Relaxed surfaces of TiMg11Zn4S16 (I4/mmm)

Miller indices refer to the conventional cell with roughly a = 10.4 Å, c = 10.3 Å. A slab's termination, or an adsorbate's site, needn't be the most stable one. Unless it was free, the lattice is the bulk crystal's, which may come from another functional.

A (001) slab (44 Mg, 64 S, 4 Ti and 16 Zn atoms, net moment 6 μB), relaxed in r2SCAN with the first 64 atoms held:
128
Lattice="10.3363 0 0 0 20.717 0 0 0 22.48" pbc="T T F"
Mg 2.591 0 9.927
S 5.168 0 9.946
Mg 7.746 0 9.927
Mg 0 2.592 9.938
S 2.584 2.59 9.935
Mg 5.168 2.588 9.932
S 7.752 2.59 9.935
S 0 5.179 9.924
Mg 2.578 5.179 9.943
S 5.168 5.179 9.909
Mg 7.759 5.179 9.943
Mg 0 7.767 9.938
S 2.584 7.769 9.935
Mg 5.168 7.771 9.932
S 7.752 7.769 9.935
Mg 2.591 10.359 9.927
S 5.168 10.359 9.946
Mg 7.746 10.359 9.927
S 2.584 12.948 9.935
Mg 5.168 12.946 9.932
S 7.752 12.948 9.935
Mg 0 12.95 9.938
S 0 15.538 9.924
Mg 2.578 15.538 9.943
S 5.168 15.538 9.909
Mg 7.759 15.538 9.943
Mg 0 18.126 9.938
S 2.584 18.127 9.935
Mg 5.168 18.129 9.932
S 7.752 18.127 9.935
S 0 0 9.961
S 0 10.359 9.961
Ti 0 0 12.52
S 2.533 0 12.52
Mg 5.168 0 12.52
S 7.803 0 12.52
S 0 2.576 12.52
Zn 2.592 2.609 12.52
S 5.168 2.586 12.52
Zn 7.745 2.609 12.52
Mg 0 5.179 12.52
S 2.59 5.179 12.52
Mg 5.168 5.179 12.52
S 7.746 5.179 12.52
Zn 2.592 7.75 12.519
Zn 7.745 7.75 12.519
S 0 7.783 12.519
S 5.168 7.773 12.52
Ti 0 10.358 12.52
S 2.533 10.358 12.52
Mg 5.168 10.358 12.52
S 7.803 10.358 12.52
S 0 12.934 12.52
S 5.168 12.944 12.52
Zn 2.592 12.967 12.52
Zn 7.745 12.967 12.52
Mg 0 15.538 12.52
S 2.59 15.538 12.52
Mg 5.168 15.538 12.52
S 7.746 15.538 12.52
S 0 18.141 12.519
Zn 2.592 18.108 12.519
S 5.168 18.131 12.52
Zn 7.745 18.108 12.519
S 0 2.592 7.283
S 5.168 2.641 7.293
S 2.633 5.188 7.296
S 7.704 5.188 7.296
S 5.168 7.706 7.298
S 0 7.757 7.285
S 2.598 10.354 7.293
S 7.739 10.354 7.293
S 0 12.95 7.283
S 5.168 12.999 7.293
S 2.633 15.547 7.296
S 7.704 15.547 7.296
S 0 18.115 7.285
S 5.168 18.064 7.298
S 2.598 20.713 7.293
S 7.739 20.713 7.293
Mg 0 5.167 7.418
Mg 0 10.347 7.411
Mg 5.168 10.347 7.426
Mg 0 15.525 7.418
Mg 0 20.706 7.411
Mg 5.168 20.706 7.426
Zn 2.563 2.525 7.508
Zn 7.773 2.525 7.508
Ti 5.168 5.182 7.471
Zn 2.554 7.735 7.501
Zn 7.782 7.735 7.501
Zn 2.563 12.883 7.508
Zn 7.773 12.883 7.508
Ti 5.168 15.541 7.471
Zn 2.554 18.093 7.501
Zn 7.782 18.093 7.501
Mg 2.594 0.001 15.005
Mg 7.742 0.001 15.005
Mg 0 2.597 14.993
Mg 5.168 2.598 15.005
Mg 2.586 5.18 15.009
Mg 7.751 5.18 15.009
Mg 0 7.761 14.993
Mg 5.168 7.761 15.005
Mg 2.594 10.36 15.005
Mg 7.742 10.36 15.005
Mg 0 12.955 14.993
Mg 5.168 12.956 15.005
Mg 2.586 15.538 15.009
Mg 7.751 15.538 15.009
Mg 0 18.119 14.993
Mg 5.168 18.119 15.005
S 0 0.001 15.152
S 5.168 0 15.169
S 2.585 2.585 15.152
S 7.751 2.585 15.152
S 0 5.179 15.191
S 5.168 5.179 15.2
S 2.585 7.774 15.152
S 7.751 7.774 15.152
S 0 10.359 15.152
S 5.168 10.359 15.169
S 2.585 12.944 15.152
S 7.751 12.944 15.152
S 0 15.538 15.191
S 5.168 15.538 15.2
S 2.585 18.132 15.152
S 7.751 18.132 15.152

A (100) slab (44 Mg, 64 S, 4 Ti and 16 Zn atoms, net moment 6.3 μB), relaxed in r2SCAN with the first 64 atoms held:
128
Lattice="14.6354 0 0 0.0279 14.6349 0 0 0 22.5033" pbc="T T F"
Ti 0 0 9.985
Mg 3.658 0.004 9.985
Mg 7.318 0 9.985
S 1.823 1.82 9.985
S 5.499 1.822 9.985
S 9.148 1.827 9.985
S 12.828 1.811 9.985
Mg 0.01 3.658 9.985
Mg 3.666 3.659 9.985
Mg 7.321 3.659 9.985
Mg 10.984 3.659 9.985
S 1.832 5.496 9.985
S 5.509 5.498 9.985
S 9.14 5.506 9.985
S 12.819 5.491 9.985
Mg 0.014 7.317 9.985
Mg 3.674 7.314 9.985
Ti 7.332 7.317 9.985
Mg 10.99 7.321 9.985
S 1.844 9.144 9.985
S 5.524 9.129 9.985
S 9.155 9.137 9.985
S 12.831 9.139 9.985
Mg 3.68 10.976 9.985
Mg 7.342 10.976 9.985
Mg 10.997 10.976 9.985
Mg 14.653 10.977 9.985
S 1.836 12.824 9.985
S 5.515 12.808 9.985
S 9.164 12.813 9.985
S 12.84 12.815 9.985
Mg 11.005 14.631 9.985
S 0 0 12.518
S 7.332 7.317 12.518
S 3.659 0 12.569
S 7.318 0 12.62
S 10.977 0 12.569
Zn 1.846 1.843 12.577
Mg 5.486 1.835 12.563
Zn 9.164 1.843 12.562
Mg 12.804 1.835 12.576
S 0.007 3.659 12.569
S 3.666 3.659 12.575
S 7.325 3.659 12.569
S 10.984 3.659 12.563
Mg 1.846 5.482 12.563
Zn 5.485 5.474 12.577
Mg 9.163 5.482 12.576
Zn 12.803 5.474 12.562
S 0.014 7.317 12.62
S 3.673 7.317 12.569
S 10.991 7.317 12.569
Zn 1.86 9.161 12.562
Mg 5.5 9.152 12.576
Zn 9.178 9.161 12.577
Mg 12.818 9.152 12.563
S 0.021 10.976 12.569
S 3.68 10.976 12.563
S 7.339 10.976 12.569
S 10.997 10.976 12.575
Mg 1.86 12.8 12.576
Zn 5.499 12.792 12.562
Mg 9.177 12.8 12.563
Zn 12.817 12.792 12.577
S 3.64 0.008 7.342
S 7.318 0 7.339
S 0.015 3.639 7.342
S 7.317 3.678 7.342
S 0.014 7.317 7.339
S 3.692 7.31 7.342
S 10.972 7.325 7.342
S 7.347 10.956 7.342
S 14.648 10.996 7.342
S 11.023 14.627 7.342
S 3.666 3.659 7.359
S 10.984 3.659 7.37
S 3.68 10.976 7.37
S 10.997 10.976 7.359
S 0 0 7.471
Mg 5.498 1.823 7.457
Mg 12.791 1.848 7.46
Mg 1.834 5.494 7.457
Mg 9.176 5.47 7.46
S 7.332 7.317 7.471
Mg 12.83 9.141 7.457
Mg 5.487 9.165 7.46
Mg 1.872 12.787 7.46
Mg 9.165 12.812 7.457
Zn 9.142 1.817 7.55
Zn 1.871 1.869 7.553
Zn 5.461 5.449 7.553
Zn 12.825 5.5 7.55
Zn 1.838 9.135 7.55
Zn 9.202 9.186 7.553
Zn 5.522 12.817 7.55
Zn 12.793 12.766 7.553
Mg 0 0 15.038
Mg 10.973 0.003 15.045
Mg 7.327 3.665 15.045
Mg 10.984 3.659 15.042
Mg 14.64 3.653 15.045
Mg 3.67 7.32 15.045
Mg 7.332 7.317 15.038
Mg 10.994 7.315 15.045
Mg 0.024 10.982 15.045
Mg 3.68 10.976 15.042
Mg 7.336 10.97 15.045
Mg 3.69 14.632 15.045
Ti 7.318 0 15.074
Mg 3.666 3.659 15.051
Ti 0.014 7.317 15.074
Mg 10.997 10.976 15.051
S 1.835 1.83 15.193
S 9.142 1.825 15.195
S 12.811 1.826 15.244
S 5.496 5.487 15.193
S 9.156 5.492 15.244
S 12.825 5.493 15.195
S 1.838 9.142 15.195
S 5.507 9.143 15.244
S 9.167 9.148 15.193
S 1.852 12.809 15.244
S 5.521 12.81 15.195
S 12.828 12.805 15.193
S 5.509 1.818 15.27
S 1.823 5.499 15.27
S 12.841 9.135 15.27
S 9.154 12.817 15.27

A (103) slab (44 Mg, 64 S, 4 Ti and 16 Zn atoms, net moment 6.4 μB), relaxed in r2SCAN with the first 56 atoms held:
128
Lattice="10.3363 0 0 5.1681 16.3753 0 0 0 29.417" pbc="T T F"
S 2.635 6.546 12.255
Ti 5.168 6.546 12.255
S 7.701 6.546 12.255
Mg 10.336 6.546 12.255
Mg 5.168 14.731 12.257
S 7.752 14.734 12.255
Mg 10.336 14.737 12.253
S 12.92 14.734 12.255
Mg 2.591 0.819 13.065
S 5.168 0.813 13.083
Mg 7.746 0.819 13.065
S 10.336 0.808 13.097
S 5.168 8.991 13.068
Zn 7.76 9.022 13.079
S 10.336 9 13.071
Zn 12.913 9.022 13.079
S 2.584 3.273 13.89
Mg 5.168 3.272 13.886
S 7.752 3.273 13.89
Mg 10.336 3.274 13.893
Mg 5.168 11.461 13.89
S 7.758 11.461 13.89
Mg 10.336 11.461 13.89
S 12.915 11.461 13.89
Mg 2.578 5.728 14.715
S 5.168 5.739 14.683
Mg 7.759 5.728 14.715
S 10.336 5.734 14.697
S 5.168 13.931 14.712
Zn 7.76 13.9 14.701
S 10.336 13.922 14.709
Zn 12.913 13.9 14.701
Ti 0 0 15.525
S 2.533 0 15.525
Mg 5.168 0 15.525
S 7.803 0 15.525
S 2.584 8.188 15.525
Mg 5.168 8.19 15.523
S 7.752 8.188 15.525
Mg 10.336 8.185 15.527
S 10.336 2.444 16.338
Zn 2.592 2.475 16.349
S 5.168 2.454 16.341
Zn 7.745 2.475 16.349
Mg 7.746 10.647 16.335
Mg 12.927 10.647 16.335
S 5.168 10.641 16.353
S 10.336 10.637 16.367
S 2.59 4.914 17.16
Mg 5.168 4.914 17.16
S 7.746 4.914 17.16
Mg 10.336 4.914 17.16
Mg 5.168 13.101 17.156
S 7.752 13.102 17.16
Mg 10.336 13.103 17.163
S 12.92 13.102 17.16
S 7.746 8.447 7.383
S 12.927 8.447 7.383
Mg 5.168 8.537 7.636
Mg 10.336 8.526 7.636
S 5.168 10.884 8.171
S 10.336 10.874 8.183
Zn 7.74 10.66 8.371
Zn 12.933 10.66 8.371
S 7.8 13.147 8.924
S 12.873 13.147 8.924
Mg 5.168 13.198 9.112
Ti 10.336 13.173 9.162
S 10.336 15.59 9.745
S 5.168 7.407 9.819
S 10.336 7.394 9.789
Mg 2.579 7.597 9.811
Mg 7.758 7.597 9.811
S 5.168 15.62 9.755
Zn 7.737 15.574 9.981
Zn 12.935 15.574 9.981
S 2.597 1.66 10.547
S 7.739 1.66 10.547
Mg 10.336 9.843 10.614
Mg 5.168 9.887 10.602
Mg 5.168 1.629 10.713
Mg 10.336 1.632 10.69
S 7.753 9.91 10.727
S 12.92 9.91 10.727
S 5.168 4.132 11.429
S 10.336 4.063 11.41
Mg 7.737 12.346 11.402
Mg 12.935 12.346 11.402
S 5.168 12.311 11.479
S 10.336 12.313 11.451
Zn 2.551 3.945 11.588
Zn 7.786 3.945 11.588
S 5.168 7.349 17.939
S 10.336 7.353 17.941
Mg 7.772 15.618 17.864
Mg 12.901 15.618 17.864
Zn 2.592 7.24 18.05
Zn 7.744 7.24 18.05
S 5.168 15.6 17.958
S 10.336 15.589 18.012
Mg 5.168 1.655 18.688
Mg 10.336 1.671 18.695
S 7.768 9.703 18.72
S 12.904 9.703 18.72
Mg 5.168 9.786 18.795
Ti 10.336 9.783 18.805
S 2.576 1.612 18.858
S 7.761 1.612 18.858
Mg 2.589 4.068 19.508
Mg 7.747 4.068 19.508
Zn 7.747 11.941 19.648
Zn 12.926 11.941 19.648
S 5.168 12.235 19.574
S 10.336 12.229 19.56
S 5.168 4.028 19.697
S 10.336 4.033 19.685
Mg 5.168 6.488 20.279
Mg 10.336 6.486 20.272
S 2.586 6.47 20.468
S 7.751 6.47 20.468
Mg 7.747 8.963 21.122
Mg 12.925 8.963 21.122
S 5.168 8.819 21.316
S 10.336 8.819 21.289
Mg 5.168 11.219 21.748
Mg 10.336 11.213 21.733
S 7.756 11.374 21.993
S 12.916 11.374 21.993

A (301) slab (44 Mg, 64 S, 4 Ti and 16 Zn atoms, net moment 6.3 μB), relaxed in r2SCAN with the first 48 atoms held:
128
Lattice="10.3363 0 0 -5.1681 16.3503 0 0 0 28.637" pbc="T T F"
Mg 0 6.544 12.262
S 2.635 6.544 12.262
Ti 5.168 6.544 12.262
S 7.701 6.544 12.262
S -2.584 14.719 12.262
Mg 0 14.716 12.262
S 2.584 14.719 12.262
Mg 5.168 14.722 12.263
S 0 4.103 13.078
Mg 2.578 4.085 13.084
S 5.168 4.117 13.073
Mg 7.759 4.085 13.084
Zn -2.592 12.262 13.063
S 0 12.272 13.094
Zn 2.592 12.262 13.063
S 5.168 12.269 13.085
Mg 0 1.641 13.9
S 2.59 1.641 13.9
Mg 5.168 1.641 13.9
S 7.746 1.641 13.9
S -2.584 9.816 13.9
Mg 0 9.818 13.897
S 2.584 9.816 13.9
Mg 5.168 9.814 13.903
S 0 7.363 14.715
Zn 2.577 7.37 14.737
S 5.168 7.36 14.706
Zn 7.76 7.37 14.737
Mg -2.591 15.547 14.716
S 0 15.515 14.727
Mg 2.591 15.547 14.716
S 5.168 15.529 14.722
Mg 0 4.91 15.537
S 2.584 4.913 15.537
Mg 5.168 4.916 15.538
S 7.752 4.913 15.537
S -2.533 13.088 15.537
Ti 0 13.088 15.537
S 2.533 13.088 15.537
Mg 5.168 13.088 15.537
Zn 2.592 2.455 16.338
Zn 7.745 2.455 16.338
S 0 10.661 16.348
S 0 2.466 16.369
S 5.168 2.462 16.36
Mg -2.591 10.629 16.359
Mg 2.591 10.629 16.359
S 5.168 10.647 16.353
S 2.588 4.609 7.135
S 7.748 4.609 7.135
Mg 0 4.484 7.482
Mg 5.168 4.466 7.491
S 0 2.212 8.129
S 5.168 2.17 8.104
Mg 2.58 2.348 8.331
Mg 7.757 2.348 8.331
S 2.584 8.162 8.849
S 7.752 8.162 8.849
S -2.604 16.222 8.925
S 2.604 16.222 8.925
Zn 2.585 5.861 9.12
Zn 7.751 5.861 9.12
Ti 5.168 16.225 9.114
Mg 0 8.026 9.175
Mg 5.168 8.007 9.198
Mg 0 16.259 9.156
S 5.168 5.631 9.669
S 0 5.651 9.653
S 0 13.832 9.7
S 5.168 13.803 9.693
Mg -2.58 13.887 9.932
Mg 2.58 13.887 9.932
Mg 0 3.18 10.629
Mg 5.168 3.183 10.649
S -2.579 11.464 10.616
S 2.579 11.464 10.616
S 2.585 3.179 10.657
S 7.751 3.179 10.657
Mg 0 11.57 10.747
Mg 5.168 11.56 10.759
Mg -2.587 8.977 11.349
Mg 2.587 8.977 11.349
S 0 0.779 11.45
Zn 2.582 0.811 11.361
Zn 7.755 0.811 11.361
S 0 9.042 11.365
S 5.168 9.043 11.373
S 5.168 0.778 11.483
S -2.576 8.19 17.092
S 2.576 8.19 17.092
Mg 0 8.214 17.222
Mg 5.168 8.214 17.231
S -2.587 16.254 17.256
S 2.587 16.254 17.256
Mg 5.168 16.329 17.324
Mg 5.168 0.002 17.356
Zn -2.624 13.735 17.841
Zn 2.624 13.735 17.841
S 0 13.832 17.943
S 0 5.688 17.966
S 5.168 5.739 17.974
Mg 2.599 5.82 17.992
Mg 7.737 5.82 17.992
S 5.168 13.861 18.027
Mg 0 11.429 18.746
Mg 5.168 11.443 18.741
S 2.538 3.363 18.894
S 7.798 3.363 18.894
S -2.577 11.491 18.88
S 2.577 11.491 18.88
Ti 0 3.289 19.026
Mg 5.168 3.312 19.086
Mg 2.642 0.983 19.428
Mg 7.695 0.983 19.428
Zn -2.59 9.077 19.397
Zn 2.59 9.077 19.397
S 0 9.077 19.634
S 5.168 0.877 19.734
S 0 0.954 19.704
S 5.168 9.094 19.659
Mg 0 6.638 20.335
Mg 5.168 6.661 20.355
S 2.566 6.818 20.44
S 7.77 6.818 20.44
Zn 2.658 4.553 21.022
Zn 7.678 4.553 21.022
S 0 4.305 21.253
S 5.168 4.398 21.38
